Relaxed structures: Fm-3m BaSe(100) on P63/mmc MoTe2(0001)

6 cells of BaSe(100) on 12 of MoTe2(0001), with [01-3] along [11-20]; the film is strained by +3.3% and −3.5% in the plane and +0.3% along its normal. The learned potential PET-MAD placed the film on the substrate, for up to three pairs of terminations. DFT then relaxed up to 6 Å on each side of the interface, with the rest of the substrate held and the rest of the film rigid, and the same atoms of each slab alone.

The interface (36 Ba, 48 Mo, 36 Se and 96 Te atoms), relaxed in r2SCAN+rVV10:
216
Lattice="-10.6375 0 0 3.5458 -12.2831 0 0 0 60.48" pbc="T T F"
Te -5.324 -11.259 7.787
Te -1.778 -11.259 7.787
Te 1.768 -11.259 7.787
Te -7.097 -8.189 7.787
Te -3.551 -8.189 7.787
Te -0.005 -8.189 7.787
Te -8.87 -5.118 7.787
Te -5.324 -5.118 7.787
Te -1.778 -5.118 7.787
Te -7.097 -2.047 7.787
Te -3.551 -2.047 7.787
Te -0.005 -2.047 7.787
Mo -7.099 -10.235 9.576
Mo -3.553 -10.235 9.576
Mo -0.007 -10.235 9.576
Mo -5.326 -7.164 9.576
Mo -1.78 -7.164 9.576
Mo 1.766 -7.164 9.576
Mo -7.099 -4.094 9.576
Mo -3.553 -4.094 9.576
Mo -0.007 -4.094 9.576
Mo -8.871 -1.023 9.576
Mo -5.326 -1.023 9.576
Mo -1.78 -1.023 9.576
Te -5.325 -11.26 11.37
Te -1.779 -11.26 11.37
Te 1.767 -11.26 11.37
Te -7.098 -8.189 11.37
Te -3.552 -8.189 11.37
Te -0.006 -8.189 11.37
Te -8.87 -5.118 11.37
Te -5.325 -5.118 11.37
Te -1.779 -5.118 11.37
Te -7.098 -2.047 11.37
Te -3.552 -2.047 11.37
Te -0.006 -2.047 11.37
Te -7.092 -10.236 14.848
Te -3.546 -10.236 14.848
Te 0 -10.236 14.848
Te -5.319 -7.165 14.848
Te -1.773 -7.165 14.848
Te 1.773 -7.165 14.848
Te -7.092 -4.094 14.848
Te -3.546 -4.094 14.848
Te 0 -4.094 14.848
Te -8.865 -1.024 14.848
Te -5.319 -1.024 14.848
Te -1.773 -1.024 14.848
Mo -5.319 -11.259 16.643
Mo -1.773 -11.259 16.643
Mo 1.773 -11.259 16.643
Mo -7.092 -8.189 16.643
Mo -3.546 -8.189 16.643
Mo 0 -8.189 16.643
Mo -8.865 -5.118 16.643
Mo -5.319 -5.118 16.643
Mo -1.773 -5.118 16.643
Mo -7.092 -2.047 16.643
Mo -3.546 -2.047 16.643
Mo 0 -2.047 16.643
Te -7.092 -10.236 18.439
Te -3.546 -10.236 18.439
Te 0 -10.236 18.439
Te -5.319 -7.165 18.439
Te -1.773 -7.165 18.439
Te 1.773 -7.165 18.439
Te -7.092 -4.094 18.439
Te -3.546 -4.094 18.439
Te 0 -4.094 18.439
Te -8.865 -1.024 18.439
Te -5.319 -1.024 18.439
Te -1.773 -1.024 18.439
Te -5.319 -11.259 21.968
Te -1.773 -11.259 21.968
Te 1.773 -11.259 21.968
Te -7.092 -8.189 21.968
Te -3.546 -8.189 21.968
Te 0 -8.189 21.968
Te -8.865 -5.118 21.968
Te -5.319 -5.118 21.968
Te -1.773 -5.118 21.968
Te -7.092 -2.047 21.968
Te -3.546 -2.047 21.968
Te 0 -2.047 21.968
Mo -7.092 -10.236 23.763
Mo -3.546 -10.236 23.763
Mo 0 -10.236 23.763
Mo -5.319 -7.165 23.763
Mo -1.773 -7.165 23.763
Mo 1.773 -7.165 23.763
Mo -7.092 -4.094 23.763
Mo -3.546 -4.094 23.763
Mo 0 -4.094 23.763
Mo -8.865 -1.024 23.763
Mo -5.319 -1.024 23.763
Mo -1.773 -1.024 23.763
Te -5.319 -11.259 25.559
Te -1.773 -11.259 25.559
Te 1.773 -11.259 25.559
Te -7.092 -8.189 25.559
Te -3.546 -8.189 25.559
Te 0 -8.189 25.559
Te -8.865 -5.118 25.559
Te -5.319 -5.118 25.559
Te -1.773 -5.118 25.559
Te -7.092 -2.047 25.559
Te -3.546 -2.047 25.559
Te 0 -2.047 25.559
Te -7.075 -10.248 29.037
Te 0.013 -10.245 29.021
Te -5.313 -7.168 29.035
Te 1.773 -7.166 29.04
Te -5.306 -1.038 29.034
Te -3.551 -10.237 29.054
Te -1.775 -7.163 29.063
Te -7.092 -4.099 29.053
Te -3.531 -4.107 29.052
Te 0.012 -4.106 29.07
Te -8.853 -1.036 29.063
Te -1.749 -1.046 29.052
Mo -1.755 -11.268 30.812
Mo 1.785 -11.266 30.821
Mo -7.088 -8.193 30.817
Mo 0.008 -8.211 30.828
Mo -5.318 -5.126 30.829
Mo -3.538 -2.058 30.836
Mo -7.067 -2.049 30.846
Mo -5.318 -11.273 30.855
Mo -3.557 -8.185 30.852
Mo -8.853 -5.135 30.859
Mo -1.764 -5.117 30.867
Mo 0.021 -2.064 30.864
Te 0.013 -10.258 32.611
Te -7.095 -10.233 32.626
Te -3.53 -10.243 32.619
Te -5.335 -7.165 32.633
Te -1.766 -7.184 32.633
Te 1.775 -7.196 32.637
Te -7.077 -4.096 32.647
Te -3.555 -4.099 32.64
Te -5.293 -1.014 32.629
Te -1.765 -1.025 32.628
Te 0.023 -4.113 32.666
Te -8.836 -1.035 32.653
Se -6.652 -11.87 36.202
Ba -7.514 -8.792 36.204
Se -4.233 -7.79 36.228
Se -8.395 -5.718 36.216
Ba -5.16 -4.718 36.184
Se -1.91 -3.666 36.195
Ba -9.303 -2.657 36.199
Se -6.077 -1.661 36.239
Ba -2.814 -0.605 36.242
Ba -3.388 -10.858 36.285
Se -0.139 -9.804 36.263
Ba -1.004 -6.738 36.266
Ba -6.644 -11.872 39.492
Se -3.388 -10.852 39.504
Ba -0.128 -9.816 39.519
Se -7.516 -8.797 39.463
Ba -4.268 -7.775 39.501
Se -1.016 -6.744 39.496
Ba -8.397 -5.723 39.493
Se -5.151 -4.708 39.457
Ba -1.912 -3.677 39.491
Se -9.303 -2.658 39.465
Ba -6.055 -1.647 39.505
Se -2.8 -0.609 39.48
Se -6.636 -11.87 42.802
Ba -3.385 -10.847 42.802
Se -0.135 -9.823 42.802
Ba -7.522 -8.8 42.802
Se -4.272 -7.776 42.802
Ba -1.021 -6.752 42.802
Se -8.409 -5.729 42.802
Ba -5.158 -4.705 42.802
Se -1.908 -3.682 42.802
Ba -9.295 -2.658 42.802
Se -6.045 -1.634 42.802
Ba -2.794 -0.611 42.802
Ba -6.636 -11.87 46.117
Se -3.385 -10.847 46.117
Ba -0.135 -9.823 46.117
Se -7.522 -8.8 46.117
Ba -4.272 -7.776 46.117
Se -1.021 -6.752 46.117
Ba -8.409 -5.729 46.117
Se -5.158 -4.705 46.117
Ba -1.908 -3.682 46.117
Se -9.295 -2.658 46.117
Ba -6.045 -1.634 46.117
Se -2.794 -0.611 46.117
Se -6.638 -11.868 49.433
Ba -3.379 -10.844 49.437
Se -0.138 -9.821 49.433
Ba -7.516 -8.796 49.437
Se -4.274 -7.774 49.433
Ba -1.015 -6.749 49.437
Se -8.411 -5.727 49.433
Ba -5.152 -4.702 49.437
Se -1.911 -3.679 49.433
Ba -9.289 -2.655 49.437
Se -6.047 -1.632 49.433
Ba -2.788 -0.608 49.437
Ba -6.635 -11.87 52.67
Se -3.386 -10.846 52.693
Ba -0.134 -9.823 52.67
Se -7.522 -8.799 52.693
Ba -4.271 -7.776 52.67
Se -1.022 -6.752 52.693
Ba -8.408 -5.729 52.67
Se -5.159 -4.705 52.693
Ba -1.907 -3.682 52.67
Se -9.295 -2.658 52.693
Ba -6.044 -1.634 52.67
Se -2.795 -0.61 52.693

The strained slab of Fm-3m BaSe(100) alone (36 Ba and 36 Se atoms), relaxed in r2SCAN+rVV10:
72
Lattice="-10.6375 0 0 3.5458 -12.2831 0 0 0 30.24" pbc="T T F"
Se -6.633 -11.872 6.887
Ba -3.382 -10.849 6.91
Se -0.132 -9.825 6.887
Ba -7.519 -8.802 6.91
Se -4.269 -7.778 6.887
Ba -1.019 -6.755 6.91
Se -8.406 -5.731 6.887
Ba -5.155 -4.708 6.91
Se -1.905 -3.684 6.887
Ba -9.292 -2.66 6.91
Se -6.042 -1.636 6.887
Ba -2.791 -0.613 6.91
Ba -6.633 -11.871 10.142
Se -3.383 -10.847 10.147
Ba -0.133 -9.824 10.142
Se -7.52 -8.799 10.147
Ba -4.269 -7.777 10.142
Se -1.02 -6.752 10.147
Ba -8.406 -5.73 10.142
Se -5.156 -4.705 10.147
Ba -1.905 -3.683 10.142
Se -9.293 -2.658 10.147
Ba -6.042 -1.635 10.142
Se -2.792 -0.611 10.147
Se -6.634 -11.872 13.462
Ba -3.383 -10.849 13.462
Se -0.133 -9.825 13.462
Ba -7.52 -8.802 13.462
Se -4.27 -7.778 13.462
Ba -1.02 -6.754 13.462
Se -8.407 -5.731 13.462
Ba -5.156 -4.707 13.462
Se -1.906 -3.684 13.462
Ba -9.293 -2.66 13.462
Se -6.043 -1.637 13.462
Ba -2.792 -0.613 13.462
Ba -6.634 -11.872 16.777
Se -3.383 -10.849 16.777
Ba -0.133 -9.825 16.777
Se -7.52 -8.802 16.777
Ba -4.27 -7.778 16.777
Se -1.02 -6.754 16.777
Ba -8.407 -5.731 16.777
Se -5.156 -4.707 16.777
Ba -1.906 -3.684 16.777
Se -9.293 -2.66 16.777
Ba -6.043 -1.637 16.777
Se -2.792 -0.613 16.777
Se -6.636 -11.87 20.093
Ba -3.377 -10.846 20.097
Se -0.136 -9.823 20.093
Ba -7.514 -8.798 20.097
Se -4.272 -7.776 20.093
Ba -1.013 -6.751 20.097
Se -8.409 -5.729 20.093
Ba -5.15 -4.704 20.097
Se -1.909 -3.682 20.093
Ba -9.287 -2.657 20.097
Se -6.045 -1.634 20.093
Ba -2.786 -0.61 20.097
Ba -6.633 -11.872 23.33
Ba -0.133 -9.825 23.33
Ba -4.269 -7.778 23.33
Ba -8.406 -5.731 23.33
Ba -1.905 -3.684 23.33
Ba -6.042 -1.637 23.33
Se -3.384 -10.848 23.353
Se -7.52 -8.801 23.353
Se -1.02 -6.754 23.353
Se -5.157 -4.707 23.353
Se -9.293 -2.66 23.353
Se -2.793 -0.612 23.353
